Relaxed structures: TiAl(101) on Al-ended LiAlO2(101) (γ-LiAlO2 structure)

The metal film is strained to fit the substrate, and the learned potential PET-MAD placed it. DFT then relaxed the substrate's upper half and the film's two nearest planes, with the rest of the film rigid.

The substrate's slab alone (12 Al, 12 Li and 24 O atoms), relaxed in r2SCAN+rVV10:
48
Lattice="0 -5.1427 0 8.0807 0 0 0 0 31.5048" pbc="T T F"
Li 1.503 -2.562 5.5
O 0.414 -3.87 6.081
Li 0.271 -0.589 6.254
O 2.056 -1.148 6.477
Li 2.047 -4.483 6.793
Li 5.678 -0.898 7.146
O 5.776 -4.098 7.212
Al 7.399 -3.447 7.369
O 7.33 -1.665 7.586
O 3.009 -3.438 7.983
Al 2.741 -1.69 7.976
Al 4.511 -4.228 8.41
O 4.24 -0.852 8.418
O 8.052 -4.273 8.824
Al 8.032 -0.891 9.026
O 1.565 -1.52 9.306
Li 1.597 -3.51 9.478
O 5.033 -3.651 9.987
Li 5.18 -1.602 9.969
Li 6.842 -4.16 10.406
O 6.989 -1.081 10.438
Li 2.348 -0.959 10.96
O 2.381 -4.075 11.124
Al 4.003 -3.472 11.402
O 3.991 -1.72 11.627
O 7.774 -3.423 11.932
Al 7.568 -1.668 11.979
Al 1.169 -4.248 12.402
O 0.972 -0.861 12.438
O 4.701 -4.293 12.793
Al 4.706 -0.908 13.012
O 6.343 -1.497 13.234
Li 6.367 -3.508 13.312
Li 1.958 -1.657 13.901
O 1.731 -3.661 13.962
Li 3.499 -4.171 14.426
O 3.713 -1.074 14.466
Li 7.188 -1.106 14.921
O 7.162 -3.977 14.965
Al 0.704 -3.451 15.398
O 0.771 -1.702 15.573
O 4.5 -3.417 15.883
Al 5.863 -4.378 15.995
Al 4.282 -1.694 16.063
O 5.838 -0.896 16.302
Al 1.642 -0.75 16.728
O 1.096 -4.308 16.827
O 3.116 -1.314 17.259

The substrate's slab alone (12 Al, 12 Li and 24 O atoms), relaxed in r2SCAN+rVV10:
48
Lattice="0 -5.1427 0 8.0807 0 0 0 0 31.5048" pbc="T T F"
Li 1.503 -2.562 5.5
O 0.414 -3.87 6.081
Li 0.271 -0.589 6.254
O 2.056 -1.148 6.477
Li 2.047 -4.483 6.793
Li 5.678 -0.898 7.146
O 5.776 -4.098 7.212
Al 7.399 -3.447 7.369
O 7.33 -1.665 7.586
O 3.009 -3.438 7.983
Al 2.741 -1.69 7.976
Al 4.511 -4.228 8.41
O 4.24 -0.852 8.418
O 8.052 -4.273 8.824
Al 8.032 -0.891 9.026
O 1.565 -1.52 9.306
Li 1.597 -3.51 9.478
O 5.033 -3.651 9.987
Li 5.18 -1.602 9.969
Li 6.842 -4.16 10.406
O 6.989 -1.081 10.438
Li 2.348 -0.959 10.96
O 2.381 -4.075 11.124
Al 4.003 -3.472 11.402
O 3.99 -1.72 11.621
O 7.775 -3.423 11.936
Al 7.569 -1.664 11.98
Al 1.17 -4.252 12.404
O 0.979 -0.865 12.426
O 4.696 -4.294 12.797
Al 4.698 -0.911 13.009
O 6.336 -1.492 13.225
Li 6.371 -3.526 13.283
Li 1.936 -1.641 13.913
O 1.721 -3.681 13.975
Li 3.493 -4.178 14.426
O 3.705 -1.086 14.46
O 7.117 -3.696 15.026
Li 7.043 -1.596 15.017
Al 0.731 -3.441 15.425
O 0.801 -1.691 15.581
O 4.474 -3.432 15.896
Al 5.866 -4.376 15.96
Al 4.266 -1.702 16.06
O 5.831 -0.893 16.265
Al 1.644 -0.741 16.746
O 1.067 -4.312 16.853
O 3.125 -1.293 17.268

The strained film alone (12 Al and 12 Ti atoms), relaxed in r2SCAN+rVV10:
24
Lattice="0 -5.1427 0 8.0807 0 0 0 0 31.5048" pbc="T T F"
Al 0.406 -4.93 18.893
Al 3.1 -4.93 18.893
Al 5.793 -4.93 18.893
Ti 1.753 -2.34 19.004
Ti 4.447 -2.34 19.004
Ti 7.14 -2.34 19.004
Ti 1.753 -3.948 21.298
Ti 4.447 -3.948 21.298
Ti 7.14 -3.948 21.298
Al 0.407 -1.38 21.264
Al 3.101 -1.38 21.264
Al 5.795 -1.38 21.264
Al 0.407 -3.015 23.613
Al 3.1 -3.015 23.613
Al 5.794 -3.015 23.613
Ti 1.754 -0.444 23.613
Ti 4.447 -0.444 23.613
Ti 7.141 -0.444 23.613
Al 0.407 -4.679 25.921
Al 3.1 -4.679 25.921
Al 5.794 -4.679 25.921
Ti 1.754 -2.108 25.921
Ti 4.447 -2.108 25.921
Ti 7.141 -2.108 25.921
